Relaxed surfaces of Bi2Ga4O9 (Pbam)

Miller indices refer to the conventional cell with roughly a = 7.9 Å, b = 8.3 Å, c = 5.9 Å. A slab's termination, or an adsorbate's site, needn't be the most stable one. Unless it was free, the lattice is the bulk crystal's, which may come from another functional.

A (001) slab (8 Bi, 16 Ga and 36 O atoms), relaxed in r2SCAN+rVV10 with the first 20 atoms held:
60
Lattice="7.9138 0 0 0 8.2761 0 0 0 26.2317" pbc="T T F"
Ga 0 0 11.599
Ga 3.957 4.138 11.599
O 6.876 1.708 11.691
O 2.919 2.431 11.691
O 4.995 5.846 11.691
O 1.038 6.569 11.691
O 1.173 0.575 13.116
Bi 5.312 1.394 13.116
Bi 1.355 2.744 13.116
O 5.13 3.563 13.116
O 2.784 4.714 13.116
Bi 6.559 5.532 13.116
Bi 2.602 6.882 13.116
O 6.741 7.701 13.116
O 6.876 1.708 14.541
O 2.919 2.431 14.541
O 4.995 5.846 14.541
O 1.038 6.569 14.541
Ga 0 0 14.632
Ga 3.957 4.138 14.632
O 1.021 0.391 7.196
O 2.936 4.529 7.196
Bi 1.066 2.45 7.393
Bi 2.891 6.588 7.393
O 2.795 2.305 8.649
O 1.162 6.443 8.649
O 7.353 1.941 8.655
O 4.518 6.079 8.655
Ga 3.729 4.044 8.808
Ga 0.228 8.182 8.808
O 4.98 3.378 10.03
O 6.891 7.516 10.03
O 1.183 0.621 10.242
Ga 2.876 1.311 10.242
Ga 6.744 2.811 10.178
O 2.774 4.759 10.242
Ga 1.081 5.449 10.242
Ga 5.127 6.949 10.178
O 4.14 0.111 10.648
O 7.73 4.249 10.648
O 0.183 4.027 15.584
O 3.773 8.165 15.584
Ga 6.832 2.828 15.99
O 5.14 3.517 15.99
Ga 5.038 6.966 15.99
O 6.73 7.655 15.99
Ga 2.787 1.327 16.053
Ga 1.17 5.465 16.053
O 1.023 0.76 16.202
O 2.934 4.898 16.202
Ga 7.686 0.094 17.424
Ga 4.185 4.232 17.424
O 6.752 1.833 17.582
O 3.396 2.197 17.577
O 5.119 5.971 17.582
O 0.561 6.335 17.577
Bi 5.023 1.688 18.839
Bi 6.848 5.826 18.839
O 4.978 3.747 19.035
O 6.893 7.885 19.035

A (010) slab (8 Bi, 16 Ga and 36 O atoms), relaxed in r2SCAN+rVV10 with the first 34 atoms held:
60
Lattice="5.8858 0 0 0 7.9138 0 0 0 32.3627" pbc="T T F"
O 1.425 6.876 11.682
O 4.461 6.876 11.682
O 1.425 2.919 12.405
O 4.461 2.919 12.405
Bi 0 1.355 12.718
Ga 2.943 6.733 12.75
O 2.943 4.994 13.329
O 0 5.13 13.537
O 2.943 0 14.112
Ga 1.516 3.957 14.112
Ga 4.369 3.957 14.112
O 0 2.784 14.688
O 2.943 2.919 14.895
Ga 2.943 1.181 15.475
Bi 0 6.559 15.506
O 1.425 4.995 15.82
O 4.461 4.995 15.82
O 1.425 1.038 16.543
O 4.461 1.038 16.543
Bi 0 2.602 16.857
Ga 2.943 5.138 16.888
O 2.943 6.876 17.468
O 0 6.741 17.675
Ga 1.516 0 18.25
Ga 4.369 0 18.25
O 2.943 3.957 18.25
O 0 1.173 18.826
O 2.943 1.038 19.033
Ga 2.943 2.776 19.613
Bi 0 5.312 19.644
O 1.425 6.876 19.958
O 4.461 6.876 19.958
O 1.425 2.919 20.681
O 4.461 2.919 20.681
Bi 0 5.989 7.314
O 1.445 4.726 7.897
O 4.441 4.726 7.897
Ga 2.943 5.19 8.798
O 2.943 7.088 9.104
O 0 6.961 9.236
Ga 1.499 0.024 10.071
Ga 4.387 0.024 10.071
O 0 1.174 10.538
O 2.943 1.226 10.535
O 2.943 4.477 10.471
Ga 2.943 2.901 11.315
Bi 0 5.231 11.365
Bi 0 1.275 20.998
Ga 2.943 6.858 21.047
O 0 5.131 21.825
O 2.943 5.182 21.828
O 2.943 0.521 21.892
Ga 1.499 3.981 22.292
Ga 4.387 3.981 22.292
O 0 3.004 23.126
O 2.943 3.131 23.258
Ga 2.943 1.233 23.564
O 1.445 0.769 24.466
O 4.441 0.769 24.466
Bi 0 2.032 25.049
